Relaxed structures from a DFT study of self-trapped holes (a peroxide at charge +2) in amorphous In-Ga-Zn oxide (In:Ga:Zn = 2:1:1)

They can include metastable forms and reference structures, such as a clean host or a free molecule. Learned potentials proposed many of the starting structures, and made any amorphous part.

A periodic cell (Ga18In36O99Zn18, charge +2), relaxed in r2SCAN:
171
Lattice="13.0742 0 0 0 13.0742 0 0 0 13.0742" pbc="T T T"
O 0.899 3.113 0.077
O 8.458 6.05 0.143
Zn 12.878 10.444 0.17
In 3.235 9.411 0.263
O 2.999 0.538 0.48
Zn 7.698 4.359 0.523
O 9.212 9.86 0.542
O 10.975 1.797 0.651
In 6.081 1.98 0.651
O 8.145 2.426 0.691
Zn 2.708 2.538 0.728
O 0.111 6.421 0.651
Zn 1.649 12.359 0.718
O 5.867 7.36 0.765
Ga 10.568 8.686 0.795
O 2.967 7.544 1.048
O 12.837 12.365 1.02
O 2.789 4.599 1.342
In 4.392 5.949 1.277
In 12.546 2.893 1.628
O 12.123 9.362 1.573
O 10.196 12.462 1.583
O 6.082 4.389 1.661
O 6.754 11.046 1.659
Ga 11.74 6.204 1.834
O 11.2 4.484 1.862
Zn 8.461 6.857 1.922
In 5.93 9.106 1.921
In 9.329 1.273 2.048
Zn 1.305 7.307 1.971
Zn 8.711 11.144 2.002
O 10.347 7.369 2.081
O 3.516 10.473 2.199
O 5.411 1.346 2.427
O 2.625 11.631 2.424
O 2.407 2.055 2.642
O 7.565 8.302 2.847
In 3.624 0.38 2.914
In 11.847 12.435 2.916
O 12.566 1.36 3.218
O 1.432 8.733 3.214
O 8.078 0.141 3.337
O 0.617 3.796 3.311
O 8.367 5.361 3.29
In 2.767 4.056 3.376
Zn 9.976 4.286 3.359
O 12.767 6.672 3.358
Ga 6.26 4.724 3.48
O 4.334 5.436 3.486
O 4.666 8.48 3.584
O 9.768 2.425 3.675
In 12.492 9.006 3.653
Ga 3.045 9.322 3.742
O 9.278 10.555 3.759
O 13.028 11.111 3.918
In 6.562 1.275 4.203
Ga 1.125 1.933 4.239
Ga 8.125 9.247 4.285
Ga 12.968 5.11 4.411
O 2.036 0.303 4.6
O 6.435 3.296 4.649
O 4.783 0.143 4.724
O 6.42 6.061 4.848
O 11.284 4.548 4.897
Ga 1.446 11.68 4.856
In 11.193 1.814 5.034
Ga 8.231 6.221 4.954
O 10.856 12.765 4.965
O 2.752 2.824 5.139
In 4.558 6.929 5.121
O 2.97 10.634 5.057
In 8.785 12.116 5.087
O 8.86 7.888 5.279
O 1.412 5.375 5.415
O 6.969 10.246 5.415
O 11.7 9.235 5.541
Zn 5.713 11.81 5.613
O 2.77 8.002 5.712
O 0.014 2.251 5.75
O 7.203 0.14 6.001
Zn 3.661 1.226 5.954
O 8.433 5.035 6.34
In 11.661 11.248 6.305
Zn 2.827 4.293 6.398
Zn 1.445 6.95 6.514
O 0.599 11.585 6.502
In 6.347 4.072 6.637
O 4.429 5.345 6.621
O 9.545 10.788 6.708
O 10.204 2.298 6.829
In 10.374 4.463 6.766
In 10.119 8.601 6.812
In 3.452 9.622 6.87
O 5.034 2.324 7.08
O 5.093 8.155 7.087
O 5.098 11.069 7.321
O 10.461 6.537 7.408
In 6.649 9.52 7.399
Zn 6.568 1.057 7.632
In 0.214 2.814 7.737
O 3.21 0.319 7.809
O 7.66 2.708 8.061
O 2.156 3.617 8.107
O 0.524 6.586 8.087
O 8.3 8.301 8.069
O 11.849 4.247 8.173
Zn 8.508 6.257 8.222
In 1.354 12.434 8.197
O 6.692 5.399 8.327
Ga 9.303 1.83 8.364
In 4.971 6.484 8.439
O 11.484 8.756 8.453
O 2.73 10.637 8.486
Zn 9.395 11.591 8.496
O 11.328 11.876 8.514
O 0.202 1.017 8.593
Ga 11.865 6.942 8.557
O 8.493 0.177 8.794
In 3.774 2.264 8.825
Ga 4.288 12.047 8.757
O 5.563 0.343 9.239
O 3.129 6.346 9.286
In 1.391 5.205 9.431
O 6.578 9.869 9.518
O 10.567 2.166 9.736
O 9.097 5.053 9.677
O 5.047 3.617 9.822
In 7.288 3.886 9.823
Ga 8.205 9.011 9.84
In 11.847 0.312 9.917
In 11.917 10.184 9.898
O 0.501 11.615 9.899
Ga 11.437 4.047 10.027
O 9.528 10.285 10.009
O 0.218 3.638 10.188
O 11.739 6.126 10.233
O 2.703 1.722 10.547
O 5.336 7.369 10.462
In 7.206 0.207 10.557
In 1.992 10.335 10.569
O 3.801 11.72 10.573
O 0.354 8.942 10.73
Zn 5.194 9.395 10.805
O 7.806 2.137 10.98
Ga 3.401 6.913 11.037
O 8.281 7.627 10.985
Zn 0.952 2.233 11.315
O 3.276 8.774 11.265
O 1.584 6.105 11.409
In 9.777 6.121 11.466
Ga 4.866 4.074 11.572
O 10.137 0.125 11.713
In 3.857 0.46 11.678
O 12.781 0.821 11.67
O 10.62 4.121 11.719
In 12.886 7.251 11.72
O 7.567 11.579 11.703
O 6.671 4.628 11.786
In 9.691 2.259 11.911
O 11.611 10.943 11.892
In 6.671 6.774 12.01
In 9.555 11.117 11.995
O 4.128 5.626 12.188
O 10.949 7.682 12.361
O 5.808 0.194 12.506
O 4.445 2.664 12.662
O 5.207 10.014 12.75
O 1.698 10.672 12.753
Ga 11.617 0.148 12.951
Zn 1.451 5.015 13.05
Ga 6.277 11.508 13.026

A periodic cell (Ga18In36O99Zn18, charge +2), relaxed in HSE06:
171
Lattice="13.0742 0 0 0 13.0742 0 0 0 13.0742" pbc="T T T"
O 0.899 3.123 0.099
O 8.447 6.035 0.152
In 3.259 9.403 0.226
Zn 12.869 10.449 0.152
O 2.956 0.553 0.437
Zn 7.645 4.349 0.538
O 9.262 9.878 0.52
O 10.976 1.816 0.649
In 6.085 1.874 0.632
O 0.127 6.449 0.641
O 8.108 2.409 0.712
Zn 2.718 2.541 0.735
O 5.83 7.4 0.734
Zn 1.656 12.328 0.701
Ga 10.589 8.678 0.775
O 12.827 12.365 0.995
O 2.987 7.573 1.064
In 4.39 5.962 1.282
O 2.788 4.624 1.363
In 12.551 2.902 1.642
O 12.14 9.348 1.565
O 6.76 11.004 1.617
O 10.19 12.487 1.635
O 6.069 4.495 1.704
Ga 11.768 6.22 1.827
O 11.241 4.5 1.871
Zn 8.491 6.836 1.946
In 5.942 9.085 1.947
Zn 1.316 7.332 1.965
Zn 8.729 11.116 1.984
In 9.326 1.288 2.055
O 10.365 7.37 2.061
O 3.517 10.476 2.174
O 5.411 1.33 2.43
O 2.69 11.64 2.38
O 2.438 2.059 2.65
In 3.628 0.386 2.946
O 7.582 8.304 2.852
In 11.863 12.462 2.904
O 12.593 1.364 3.206
O 1.439 8.731 3.241
O 0.632 3.792 3.329
O 8.403 5.368 3.327
O 8.073 0.206 3.366
In 2.771 4.052 3.374
Zn 10.013 4.304 3.371
O 12.781 6.679 3.356
Ga 6.223 4.753 3.515
O 4.301 5.448 3.521
O 9.844 2.433 3.648
O 4.666 8.493 3.597
In 12.508 9.026 3.644
Ga 3.053 9.345 3.72
O 9.216 10.577 3.772
O 13.038 11.128 3.884
In 6.544 1.295 4.216
Ga 1.132 1.94 4.244
Ga 8.104 9.247 4.309
Ga 12.979 5.122 4.409
O 2.033 0.3 4.585
O 4.787 0.157 4.744
O 6.421 3.313 4.67
O 6.416 6.103 4.836
O 11.3 4.579 4.914
Ga 1.431 11.687 4.86
In 11.198 1.806 5.045
Ga 8.227 6.225 4.971
O 10.861 12.771 4.965
O 2.747 2.825 5.14
In 4.544 6.936 5.134
O 2.946 10.632 5.052
In 8.793 12.149 5.074
O 8.86 7.892 5.287
O 1.394 5.38 5.444
O 6.937 10.21 5.442
O 11.685 9.259 5.513
Zn 5.729 11.812 5.634
O 2.777 7.999 5.745
O 0.009 2.239 5.753
O 7.205 0.137 6
Zn 3.66 1.237 5.972
In 11.644 11.252 6.302
Zn 2.822 4.3 6.396
O 8.429 5.049 6.364
Zn 1.432 6.956 6.526
O 0.57 11.613 6.492
O 4.436 5.343 6.62
In 6.338 4.064 6.662
O 9.551 10.8 6.694
O 10.182 2.315 6.811
In 10.38 4.474 6.759
In 10.123 8.599 6.802
In 3.45 9.626 6.861
O 5.028 2.331 7.106
O 5.078 8.149 7.115
O 5.08 11.058 7.326
O 10.469 6.536 7.408
In 6.633 9.497 7.409
Zn 6.572 1.058 7.64
In 0.214 2.806 7.732
O 3.196 0.327 7.823
O 7.66 2.707 8.081
O 2.144 3.612 8.104
O 0.519 6.586 8.108
O 8.299 8.294 8.064
O 11.837 4.214 8.173
Zn 8.491 6.245 8.22
In 1.349 12.422 8.19
O 6.665 5.375 8.335
Ga 9.307 1.834 8.358
In 4.964 6.476 8.438
O 11.481 8.757 8.435
O 2.707 10.626 8.463
Zn 9.401 11.59 8.49
O 11.332 11.877 8.52
O 0.209 1.011 8.581
Ga 11.86 6.945 8.562
Ga 4.272 12.051 8.747
O 8.504 0.183 8.792
In 3.764 2.281 8.836
O 5.578 0.309 9.228
O 3.143 6.293 9.297
In 1.386 5.202 9.427
O 6.581 9.843 9.51
O 10.571 2.147 9.729
O 9.051 5.072 9.703
In 7.278 3.88 9.841
Ga 8.21 8.995 9.832
In 11.864 0.311 9.903
O 5.062 3.574 9.861
In 11.929 10.175 9.873
O 0.505 11.598 9.882
Ga 11.452 4.046 10.029
O 9.516 10.28 9.995
O 0.223 3.646 10.188
O 11.723 6.118 10.227
In 7.207 0.208 10.535
O 5.337 7.33 10.472
In 1.983 10.312 10.549
O 3.741 11.741 10.541
O 2.727 1.762 10.566
O 0.352 8.918 10.694
Zn 5.196 9.341 10.782
O 7.813 2.122 10.992
Ga 3.399 6.886 11.036
O 8.28 7.639 11.008
O 3.265 8.75 11.237
Zn 0.958 2.251 11.328
O 1.571 6.1 11.397
In 9.761 6.108 11.477
O 12.789 0.828 11.646
Ga 4.869 4.062 11.6
O 10.169 0.119 11.732
In 3.824 0.439 11.665
O 10.602 4.105 11.696
In 12.882 7.243 11.699
O 7.601 11.621 11.706
O 6.662 4.637 11.795
In 9.698 2.245 11.89
O 11.61 10.881 11.852
In 6.683 6.773 12.022
In 9.577 11.117 11.965
O 4.098 5.603 12.2
O 10.957 7.643 12.363
O 5.772 0.152 12.48
O 4.479 2.669 12.711
O 5.19 10.025 12.683
O 1.703 10.64 12.739
Ga 11.64 0.197 12.948
Ga 6.283 11.474 12.989
Zn 1.456 5.027 13.06

A periodic cell (Ga18In36O99Zn18, charge +1, net moment 1 μB), relaxed in r2SCAN:
171
Lattice="13.0742 0 0 0 13.0742 0 0 0 13.0742" pbc="T T T"
Zn 1.473 5.008 0.019
Zn 12.952 10.35 0.002
O 0.913 3.089 0.097
O 8.425 6.079 0.173
In 3.337 9.376 0.21
O 3.037 0.469 0.55
Zn 7.655 4.378 0.541
O 9.268 9.847 0.518
O 10.996 1.751 0.643
In 6.129 1.886 0.577
O 8.15 2.447 0.702
Zn 2.721 2.489 0.739
O 0.121 6.396 0.667
O 5.79 7.457 0.759
Ga 10.615 8.68 0.813
O 2.918 7.483 0.932
Zn 1.668 12.271 0.9
O 12.838 12.355 0.993
O 2.848 4.531 1.316
In 4.39 5.966 1.281
O 12.211 9.338 1.514
In 12.538 2.874 1.629
O 6.809 11.043 1.566
O 10.176 12.441 1.571
O 6.07 4.494 1.687
O 11.213 4.487 1.865
Ga 11.768 6.204 1.864
Zn 8.473 6.897 1.943
In 9.345 1.259 2.035
Zn 1.326 7.361 1.956
In 5.855 9.169 2.02
O 3.954 10.277 2.018
Zn 8.72 11.116 1.971
O 10.377 7.381 2.121
O 5.432 1.384 2.393
O 2.401 2.007 2.675
O 2.304 11.842 2.745
O 7.546 8.337 2.839
In 3.674 0.354 2.851
In 11.854 12.434 2.859
O 12.58 1.359 3.224
O 1.527 8.815 3.171
O 8.076 0.162 3.336
O 0.646 3.831 3.315
In 2.809 4.005 3.341
Zn 9.956 4.313 3.342
O 8.355 5.398 3.307
O 12.843 6.694 3.358
Ga 6.231 4.766 3.505
O 4.293 5.453 3.51
Ga 3.167 9.501 3.547
O 9.778 2.444 3.642
In 12.571 8.997 3.63
O 9.299 10.555 3.739
O 4.676 8.455 3.753
O 12.942 11.124 3.991
In 6.561 1.297 4.188
Ga 1.119 1.954 4.265
Ga 8.147 9.252 4.278
Ga 12.972 5.12 4.438
O 6.421 3.312 4.646
O 4.775 0.165 4.689
O 1.992 0.369 4.818
Ga 1.504 11.68 4.766
O 11.246 4.636 4.86
O 6.389 6.057 4.9
O 10.835 12.777 4.934
In 11.173 1.804 5.013
Ga 8.203 6.232 4.979
O 3.033 10.63 5.029
O 2.739 2.874 5.144
In 8.773 12.109 5.072
In 4.486 6.928 5.177
O 8.851 7.896 5.291
O 7.009 10.292 5.399
O 11.731 9.161 5.514
Zn 5.685 11.825 5.6
O 13.036 2.348 5.725
O 1.227 5.341 5.659
Zn 3.61 1.221 5.941
O 2.7 7.926 5.888
O 7.192 0.148 5.982
In 11.718 11.212 6.164
Zn 2.779 4.318 6.422
O 8.431 5.046 6.362
O 0.659 11.469 6.458
In 6.313 4.077 6.64
O 4.406 5.325 6.649
In 10.387 4.481 6.738
Zn 1.364 6.952 6.683
O 9.61 10.776 6.672
O 10.183 2.321 6.796
In 10.152 8.598 6.814
In 3.426 9.611 6.84
O 5.002 2.317 7.067
O 5.103 8.15 7.101
O 5.093 11.064 7.292
O 10.468 6.544 7.42
In 6.657 9.515 7.359
Zn 6.535 1.059 7.599
In 0.2 2.835 7.722
O 3.194 0.317 7.819
O 7.631 2.7 8.057
O 2.148 3.586 8.136
O 8.322 8.296 8.054
In 1.337 12.399 8.137
O 11.835 4.267 8.177
Zn 8.495 6.248 8.218
Ga 9.28 1.837 8.322
O 6.678 5.388 8.336
O 0.518 6.647 8.303
In 4.962 6.488 8.445
O 0.187 0.999 8.503
O 11.502 8.751 8.501
O 2.75 10.626 8.483
Zn 9.435 11.584 8.455
O 11.351 11.884 8.501
Ga 11.823 6.925 8.621
Ga 4.274 12.037 8.732
O 8.519 0.168 8.757
In 3.767 2.236 8.84
O 5.57 0.323 9.197
O 3.144 6.254 9.319
In 1.39 5.147 9.481
O 6.61 9.874 9.456
O 10.531 2.186 9.701
O 9.092 5.046 9.677
In 11.818 0.361 9.847
O 5.057 3.57 9.843
In 7.28 3.881 9.83
Ga 8.225 9.012 9.82
In 11.915 10.228 9.906
O 0.523 11.59 9.865
Ga 11.383 4.042 10.027
O 9.562 10.279 10.001
O 0.166 3.609 10.196
O 11.679 6.109 10.287
In 7.217 0.201 10.505
O 5.332 7.357 10.453
O 3.773 11.755 10.546
O 2.696 1.731 10.589
In 2.016 10.371 10.595
Zn 5.205 9.366 10.699
O 7.765 2.132 11.003
Ga 3.388 6.888 11.046
O 8.263 7.633 10.98
O 0.253 9.087 11.064
O 3.241 8.748 11.197
Zn 0.936 2.232 11.333
O 1.566 6.082 11.428
In 9.739 6.114 11.492
O 12.733 0.843 11.602
Ga 4.875 4.054 11.586
O 7.584 11.561 11.618
O 10.063 0.157 11.702
In 3.823 0.428 11.711
O 10.575 4.105 11.732
In 12.87 7.215 11.75
O 6.672 4.652 11.793
In 9.668 2.247 11.932
O 11.617 11.135 11.903
In 6.647 6.817 12.044
In 9.55 11.13 11.985
O 4.134 5.609 12.188
O 5.812 0.149 12.448
O 10.934 7.644 12.395
O 5.24 10.016 12.537
O 4.469 2.631 12.672
O 1.802 10.705 12.785
Ga 11.624 0.067 12.871
Ga 6.296 11.448 12.938

A periodic cell (Ga18In36O99Zn18, charge +1, net moment 1 μB), relaxed in HSE06:
171
Lattice="13.0742 0 0 0 13.0742 0 0 0 13.0742" pbc="T T T"
Zn 1.471 5.032 0.024
O 0.905 3.114 0.119
Zn 12.907 10.435 0.117
O 8.419 6.06 0.168
In 3.355 9.377 0.176
O 3.002 0.504 0.495
Zn 7.619 4.362 0.543
O 9.316 9.887 0.51
In 6.112 1.81 0.589
O 10.991 1.816 0.657
O 8.112 2.417 0.711
Zn 2.729 2.514 0.741
O 0.122 6.439 0.653
O 5.772 7.479 0.733
Ga 10.624 8.68 0.789
Zn 1.69 12.264 0.806
O 2.928 7.501 0.917
O 12.832 12.358 0.992
O 2.834 4.569 1.341
In 4.383 5.982 1.276
O 6.819 11.027 1.542
O 12.2 9.324 1.553
O 10.194 12.498 1.636
In 12.552 2.913 1.66
O 6.064 4.563 1.715
O 11.246 4.517 1.885
Ga 11.776 6.237 1.852
Zn 1.325 7.403 1.926
Zn 8.468 6.882 1.952
In 5.849 9.166 2.022
O 3.956 10.244 1.991
Zn 8.738 11.118 1.959
In 9.334 1.295 2.058
O 10.363 7.38 2.076
O 5.413 1.349 2.405
O 2.389 11.797 2.638
O 2.414 2.039 2.67
O 7.536 8.343 2.838
In 3.638 0.38 2.906
In 11.869 12.465 2.892
O 12.599 1.371 3.22
O 1.53 8.796 3.198
O 0.641 3.832 3.336
O 8.383 5.403 3.33
O 8.077 0.227 3.37
In 2.786 4.03 3.354
Zn 9.991 4.337 3.368
O 12.816 6.716 3.364
Ga 6.189 4.78 3.528
O 4.271 5.46 3.531
Ga 3.163 9.511 3.535
O 9.85 2.46 3.637
In 12.59 9.019 3.65
O 4.67 8.473 3.773
O 9.233 10.582 3.752
O 12.993 11.141 3.946
In 6.535 1.306 4.203
Ga 1.127 1.956 4.273
Ga 8.113 9.258 4.287
Ga 12.972 5.147 4.43
O 4.776 0.17 4.715
O 2.017 0.348 4.729
O 6.403 3.319 4.658
Ga 1.477 11.686 4.826
O 11.271 4.639 4.897
O 6.382 6.076 4.894
In 11.184 1.802 5.038
Ga 8.195 6.233 4.984
O 2.989 10.625 5.027
O 10.847 12.779 4.954
O 2.735 2.862 5.14
In 8.778 12.137 5.069
In 4.477 6.94 5.179
O 8.843 7.9 5.281
O 6.978 10.261 5.428
O 11.707 9.217 5.501
O 1.28 5.367 5.587
Zn 5.704 11.826 5.625
O 13.049 2.297 5.751
O 2.714 7.937 5.916
O 7.192 0.145 5.986
Zn 3.615 1.228 5.957
In 11.679 11.231 6.229
Zn 2.777 4.314 6.416
O 8.422 5.05 6.368
O 0.606 11.548 6.478
In 6.301 4.079 6.648
O 4.405 5.331 6.643
In 10.375 4.477 6.746
Zn 1.366 6.946 6.662
O 9.59 10.789 6.672
O 10.17 2.319 6.8
In 10.137 8.588 6.791
In 3.432 9.618 6.836
O 5.005 2.332 7.091
O 5.092 8.148 7.129
O 5.074 11.056 7.303
O 10.462 6.531 7.411
In 6.641 9.499 7.372
Zn 6.548 1.072 7.61
In 0.19 2.814 7.741
O 3.181 0.333 7.825
O 8.31 8.283 8.046
O 7.651 2.697 8.079
O 2.13 3.586 8.127
O 11.807 4.215 8.185
Zn 8.475 6.236 8.215
O 0.486 6.579 8.248
In 1.339 12.407 8.167
Ga 9.299 1.829 8.345
O 6.65 5.365 8.332
In 4.952 6.48 8.442
O 11.476 8.739 8.447
O 0.195 0.999 8.55
O 2.722 10.63 8.456
Zn 9.43 11.578 8.469
O 11.353 11.874 8.512
Ga 11.814 6.924 8.609
Ga 4.255 12.044 8.726
O 8.525 0.168 8.772
In 3.759 2.262 8.842
O 5.575 0.299 9.189
O 3.148 6.234 9.323
In 1.387 5.156 9.473
O 6.615 9.86 9.455
O 10.556 2.145 9.723
O 9.045 5.068 9.702
In 7.273 3.875 9.838
Ga 8.226 8.992 9.81
In 11.863 0.31 9.895
O 5.072 3.537 9.871
In 11.94 10.175 9.863
O 0.515 11.591 9.872
Ga 11.406 4.037 10.038
O 9.543 10.265 9.981
O 0.18 3.624 10.2
O 11.669 6.103 10.271
In 7.203 0.203 10.49
O 5.342 7.319 10.456
O 3.704 11.777 10.518
O 2.725 1.777 10.597
In 1.993 10.322 10.561
Zn 5.214 9.321 10.688
O 0.34 8.933 10.751
O 7.795 2.112 10.994
Ga 3.387 6.872 11.047
O 8.264 7.645 11.003
O 3.261 8.735 11.182
Zn 0.951 2.256 11.347
O 1.56 6.076 11.418
In 9.735 6.111 11.494
O 12.794 0.824 11.634
Ga 4.881 4.045 11.605
O 10.177 0.13 11.739
In 3.806 0.424 11.685
O 10.559 4.093 11.71
In 12.877 7.229 11.712
O 7.646 11.632 11.651
O 6.667 4.649 11.795
O 11.635 10.917 11.841
In 9.678 2.231 11.901
In 9.601 11.118 11.949
In 6.659 6.805 12.048
O 4.117 5.592 12.191
O 5.785 0.13 12.423
O 10.954 7.636 12.378
O 5.235 10.045 12.493
O 4.496 2.646 12.715
O 1.752 10.633 12.759
Ga 11.657 0.196 12.944
Ga 6.318 11.439 12.918
